Relaxed crystal structures

Er2Al3N5 (R-3m), relaxed in r2SCAN:
{"group": "R-3m", "cell": {"a": 3.062, "c": 38.252}, "sites": [["Er", "6c", 0, 0, 0.4016], ["Al", "3a", 0, 0, 0], ["Al", "6c", 0, 0, 0.1364], ["N", "3b", 0, 0, 0.5], ["N", "6c", 0, 0, 0.2261], ["N", "6c", 0, 0, 0.304]]}

Er2Al3N5 (P2/m), relaxed in r2SCAN:
{"group": "P2/m", "cell": {"a": 5.778, "b": 3.21, "c": 13.394, "beta": 99.11}, "sites": [["Er", "2m", 0.3952, 0, 0.1174], ["Er", "2n", 0.8646, 0.5, 0.0988], ["Al", "2m", 0.0983, 0, 0.2644], ["Al", "2m", 0.7486, 0, 0.3636], ["Al", "2n", 0.2882, 0.5, 0.4417], ["N", "1a", 0, 0, 0], ["N", "1e", 0.5, 0.5, 0], ["N", "2m", 0.7691, 0, 0.2175], ["N", "2n", 0.2188, 0.5, 0.2074], ["N", "2m", 0.1153, 0, 0.4006], ["N", "2n", 0.6209, 0.5, 0.4147]]}

Er2Al3N5 (Cmc21), relaxed in r2SCAN:
{"group": "Cmc2_1", "cell": {"a": 3.24, "b": 29.828, "c": 4.982}, "sites": [["Al", "4a", 0, 0.031, -0.006], ["N", "4a", 0, 0.029, 0.3764], ["Al", "4a", 0, 0.5584, 0.4909], ["N", "4a", 0, 0.5605, 0.8747], ["Al", "4a", 0, 0.62, 0], ["N", "4a", 0, 0.6164, 0.3699], ["Er", "4a", 0, 0.1624, 0.4637], ["N", "4a", 0, 0.1588, 0.9313], ["Er", "4a", 0, 0.7222, 0.9611], ["N", "4a", 0, 0.7243, 0.4333]]}

Er2Al3N5 (Pmn21), relaxed in r2SCAN:
{"group": "Pmn2_1", "cell": {"a": 3.158, "b": 15.13, "c": 4.867}, "sites": [["Al", "2a", 0, 0.0326, -0.0051], ["N", "2a", 0, 0.0274, 0.3824], ["Al", "2a", 0, 0.1441, 0.5], ["N", "2a", 0, 0.1511, 0.8851], ["Al", "2a", 0, 0.7777, 0.4921], ["N", "2a", 0, 0.7871, 0.8936], ["Er", "2a", 0, 0.3311, 0.4594], ["N", "2a", 0, 0.3297, 0.9577], ["Er", "2a", 0, 0.5597, 0.4596], ["N", "2a", 0, 0.5587, 0.9553]]}

Er2Al3N5 (Pmn21), relaxed in r2SCAN:
{"group": "Pmn2_1", "cell": {"a": 3.25, "b": 59.474, "c": 4.913}, "sites": [["Al", "2a", 0, 0.0073, -0.0007], ["N", "2a", 0, 0.0069, 0.3862], ["Al", "2a", 0, 0.0374, 0.4993], ["N", "2a", 0, 0.0377, 0.8862], ["Al", "2a", 0, 0.9481, 0.4993], ["N", "2a", 0, 0.9484, 0.8862], ["Al", "2a", 0, 0.918, -0.0007], ["N", "2a", 0, 0.9177, 0.3862], ["Al", "2a", 0, 0.0966, -0.0008], ["N", "2a", 0, 0.0963, 0.3861], ["Al", "2a", 0, 0.1267, 0.4993], ["N", "2a", 0, 0.1269, 0.8861], ["Al", "2a", 0, 0.8588, 0.4991], ["N", "2a", 0, 0.859, 0.8861], ["Al", "2a", 0, 0.8286, -0.0007], ["N", "2a", 0, 0.8285, 0.3859], ["Al", "2a", 0, 0.1857, -0.0016], ["N", "2a", 0, 0.1859, 0.3858], ["Al", "2a", 0, 0.2164, 0.5], ["N", "2a", 0, 0.2158, 0.8853], ["Al", "2a", 0, 0.7696, 0.4958], ["N", "2a", 0, 0.7688, 0.8835], ["Al", "2a", 0, 0.7387, 0.0048], ["N", "2a", 0, 0.7404, 0.379], ["Er", "2a", 0, 0.2828, 0.9664], ["N", "2a", 0, 0.2811, 0.4393], ["Er", "2a", 0, 0.6873, 0.9633], ["N", "2a", 0, 0.6866, 0.4399], ["Er", "2a", 0, 0.341, 0.9589], ["N", "2a", 0, 0.3406, 0.4458], ["Er", "2a", 0, 0.6298, 0.9589], ["N", "2a", 0, 0.6295, 0.4447], ["Er", "2a", 0, 0.3989, 0.958], ["N", "2a", 0, 0.3987, 0.4459], ["Er", "2a", 0, 0.5721, 0.958], ["N", "2a", 0, 0.572, 0.4455], ["Er", "2a", 0, 0.4567, 0.9577], ["N", "2a", 0, 0.4566, 0.4457], ["Er", "2a", 0, 0.5144, 0.9577], ["N", "2a", 0, 0.5143, 0.4456]]}

Er2Al3N5 (Cmc21), relaxed in r2SCAN:
{"group": "Cmc2_1", "cell": {"a": 3.229, "b": 29.807, "c": 5.074}, "sites": [["Al", "4a", 0, 0.0309, -0.0023], ["N", "4a", 0, 0.0259, 0.3627], ["Er", "4a", 0, 0.5717, 0.4673], ["N", "4a", 0, 0.569, 0.9275], ["Er", "4a", 0, 0.1333, 0.9675], ["N", "4a", 0, 0.1367, 0.4276], ["Al", "4a", 0, 0.6745, 0.5], ["N", "4a", 0, 0.6788, 0.8656], ["Al", "4a", 0, 0.7367, 0.9916], ["N", "4a", 0, 0.7334, 0.3702]]}

Er2Al3N5 (Cmc21), relaxed in r2SCAN:
{"group": "Cmc2_1", "cell": {"a": 16.8, "b": 5.869, "c": 5.142}, "sites": [["Al", "4a", 0, 0.3442, 0], ["Al", "8b", 0.2043, 0.3332, -0.0206], ["Er", "8b", 0.3919, 0.3156, -0.0295], ["N", "4a", 0, 0.3615, 0.3648], ["N", "8b", 0.2189, 0.3694, 0.341], ["N", "8b", 0.3995, 0.3008, 0.4226]]}

Er2Al3N5 (Cmc21), no spin, relaxed in r2SCAN:
{"group": "Cmc2_1", "cell": {"a": 18.301, "b": 5.465, "c": 4.975}, "sites": [["Al", "4a", 0, 0.3288, 0], ["Er", "8b", 0.1896, 0.2941, -0.0312], ["Al", "8b", 0.4158, 0.3317, 0.0019], ["N", "4a", 0, 0.3427, 0.381], ["N", "8b", 0.1845, 0.2909, 0.4423], ["N", "8b", 0.4192, 0.3459, 0.3784]]}

Er2Al3N5 (Pca21), relaxed in r2SCAN:
{"group": "Pca2_1", "cell": {"a": 5.289, "b": 37.434, "c": 4.913}, "sites": [["Al", "4a", 0.5824, 0.0209, -0.0003], ["N", "4a", 0.5807, 0.021, 0.3834], ["Al", "4a", 0.0823, 0.0629, -0.0003], ["N", "4a", 0.0807, 0.0628, 0.3833], ["Al", "4a", 0.5821, 0.1047, -0.0003], ["N", "4a", 0.581, 0.1049, 0.3833], ["Al", "4a", 0.0817, 0.1469, -0.0004], ["N", "4a", 0.0816, 0.1464, 0.3831], ["Al", "4a", 0.5798, 0.1883, -0.0007], ["N", "4a", 0.5848, 0.1891, 0.3819], ["Al", "4a", 0.079, 0.2308, 0], ["N", "4a", 0.0894, 0.2285, 0.3791], ["Er", "4a", 0.5326, 0.2831, 0.9622], ["N", "4a", 0.531, 0.2815, 0.4459], ["Er", "4a", 0.0282, 0.3446, 0.958], ["N", "4a", 0.0362, 0.3451, 0.4485], ["Er", "4a", 0.5258, 0.4068, 0.9552], ["N", "4a", 0.5343, 0.4067, 0.4514], ["Er", "4a", 0.0258, 0.4689, 0.9546], ["N", "4a", 0.0351, 0.469, 0.4517]]}

Er2Ga3N5 (Pmn21), no spin, relaxed in r2SCAN:
{"group": "Pmn2_1", "cell": {"a": 3.284, "b": 60.103, "c": 5.076}, "sites": [["Ga", "2a", 0, 0.0075, -0.0001], ["N", "2a", 0, 0.0073, 0.3823], ["Ga", "2a", 0, 0.0381, 0.4999], ["N", "2a", 0, 0.0383, 0.8824], ["Ga", "2a", 0, 0.9469, 0.4999], ["N", "2a", 0, 0.9471, 0.8824], ["Ga", "2a", 0, 0.9163, -0.0001], ["N", "2a", 0, 0.9161, 0.3824], ["Ga", "2a", 0, 0.0986, -0.0001], ["N", "2a", 0, 0.0985, 0.3824], ["Ga", "2a", 0, 0.1293, 0.5], ["N", "2a", 0, 0.1294, 0.8824], ["Ga", "2a", 0, 0.8559, 0.4998], ["N", "2a", 0, 0.8558, 0.8824], ["Ga", "2a", 0, 0.825, 0.0001], ["N", "2a", 0, 0.8252, 0.3824], ["Ga", "2a", 0, 0.1896, -0.0007], ["N", "2a", 0, 0.19, 0.3822], ["Ga", "2a", 0, 0.2209, 0.501], ["N", "2a", 0, 0.2201, 0.882], ["Ga", "2a", 0, 0.7648, 0.4962], ["N", "2a", 0, 0.7638, 0.8801], ["Ga", "2a", 0, 0.7334, 0.0067], ["N", "2a", 0, 0.7351, 0.3802], ["Er", "2a", 0, 0.2878, 0.9727], ["N", "2a", 0, 0.2872, 0.4338], ["Er", "2a", 0, 0.683, 0.975], ["N", "2a", 0, 0.6824, 0.4316], ["Er", "2a", 0, 0.3448, 0.9706], ["N", "2a", 0, 0.3444, 0.4391], ["Er", "2a", 0, 0.6268, 0.9729], ["N", "2a", 0, 0.6266, 0.4356], ["Er", "2a", 0, 0.4013, 0.9719], ["N", "2a", 0, 0.4011, 0.4374], ["Er", "2a", 0, 0.5704, 0.9726], ["N", "2a", 0, 0.5703, 0.4363], ["Er", "2a", 0, 0.4577, 0.9722], ["N", "2a", 0, 0.4576, 0.4369], ["Er", "2a", 0, 0.5141, 0.9724], ["N", "2a", 0, 0.514, 0.4366]]}

Er2Ga3N5 (Pca21), no spin, relaxed in r2SCAN:
{"group": "Pca2_1", "cell": {"a": 5.476, "b": 37.382, "c": 5.063}, "sites": [["Ga", "4a", 0.5827, 0.0214, -0.0004], ["N", "4a", 0.5818, 0.0216, 0.3809], ["Ga", "4a", 0.0826, 0.0646, -0.0004], ["N", "4a", 0.0819, 0.0644, 0.3808], ["Ga", "4a", 0.5823, 0.1073, -0.0004], ["N", "4a", 0.5822, 0.1076, 0.3809], ["Ga", "4a", 0.0817, 0.1507, -0.0004], ["N", "4a", 0.0832, 0.15, 0.3806], ["Ga", "4a", 0.579, 0.193, -0.001], ["N", "4a", 0.5865, 0.1939, 0.3799], ["Ga", "4a", 0.0777, 0.2367, -0.0003], ["N", "4a", 0.0903, 0.2345, 0.3786], ["Er", "4a", 0.5429, 0.2885, 0.972], ["N", "4a", 0.544, 0.2878, 0.4376], ["Er", "4a", 0.0406, 0.3486, 0.9699], ["N", "4a", 0.0489, 0.3489, 0.4396], ["Er", "4a", 0.5391, 0.4092, 0.9689], ["N", "4a", 0.5481, 0.4091, 0.4417], ["Er", "4a", 0.039, 0.4697, 0.9688], ["N", "4a", 0.0485, 0.4697, 0.4416]]}
